Relaxed surfaces of As2S3 (C2)

Miller indices refer to the conventional cell with roughly a = 11.2 Å, b = 4.2 Å, c = 11.4 Å, beta = 120.7°. A slab's termination, or an adsorbate's site, needn't be the most stable one. Unless it was free, the lattice is the bulk crystal's, which may come from another functional.

A (100) slab (12 As and 18 S atoms), relaxed in r2SCAN+rVV10:
30
Lattice="4.2739 0 0 0 11.4672 0 0 0 26.3636" pbc="T T F"
S 2.101 6.547 6.899
S 2.092 1.51 6.989
As 0.624 8.139 7.569
As 0.622 11.378 7.671
S 4.04 4.029 7.896
S 1.911 9.745 8.62
As 2.772 2.439 8.93
As 2.742 5.651 8.882
S 4.243 7.228 9.523
S 4.266 0.854 9.636
S 4.196 4.483 11.838
S 4.193 9.63 11.871
As 2.682 11.185 12.532
As 2.695 2.922 12.593
S 1.839 7.087 12.78
S 3.976 1.327 13.583
As 0.558 5.491 13.771
As 0.545 8.696 13.832
S 2.059 3.931 14.526
S 2.056 10.25 14.493
S 2.129 7.56 16.727
S 2.106 1.186 16.84
As 0.635 5.974 17.433
As 0.605 2.762 17.482
S 4.048 10.136 17.743
S 1.903 4.385 18.468
As 2.759 8.503 18.693
As 2.761 0.274 18.794
S 4.229 6.904 19.374
S 4.238 1.866 19.465

A (510) slab (24 As and 36 S atoms), relaxed in r2SCAN+rVV10 with the first 27 atoms held:
60
Lattice="11.4672 0 0 3.0535 11.7572 0 0 0 26.1166" pbc="T T F"
S 4.893 9.403 10.528
S 10.025 9.42 10.507
As 5.823 5.269 10.792
As 9.033 5.309 10.754
S 4.268 6.368 12.017
S 10.603 6.363 12.043
S 13.193 8.505 11.98
S 7.435 10.768 12.173
S 1.839 1.53 12.311
S 6.971 1.546 12.29
As 3.337 11.642 12.276
As 11.595 11.639 12.331
As 9.033 9.193 12.537
As 5.823 9.153 12.575
S 10.139 0.632 13.764
S 10.603 10.247 13.827
S 4.268 10.252 13.801
S 4.382 2.895 13.956
As 8.542 3.766 14.115
As 11.751 3.769 14.06
S 1.839 5.414 14.094
S 6.971 5.431 14.073
As 5.979 1.32 14.321
As 2.77 1.28 14.358
S 10.139 4.516 15.547
S 1.214 2.379 15.584
S 7.549 2.374 15.61
S 6.198 2.745 6.741
As 8.947 1.97 7.829
S 7.606 3.818 7.776
As 5.505 1.108 8.185
As 11.55 3.943 8.485
As 3.43 3.796 8.556
S 4.854 5.54 8.732
S 10.031 5.616 8.714
S 7.534 0.655 9.048
S 10.37 2.335 9.588
S 4.494 2.302 9.878
S 1.709 4.363 10.007
S 7.427 6.865 10.377
As 3.327 7.766 10.512
As 11.585 7.767 10.55
S 4.389 6.832 15.767
As 8.556 7.738 15.899
As 11.799 7.712 15.938
S 7.063 9.474 15.888
S 13.311 9.407 16.019
As 2.796 5.211 16.142
As 5.998 5.256 16.128
S 7.579 6.307 17.351
S 12.713 6.254 17.408
S 10.153 8.337 17.386
As 5.938 0.072 17.684
S 4.432 10.862 17.681
As 11.559 11.751 17.751
As 6.183 9.387 17.993
As 2.733 9.294 18.098
S 7.209 1.258 19.099
S 7.884 10.419 19.11
S 12.508 10.288 19.242
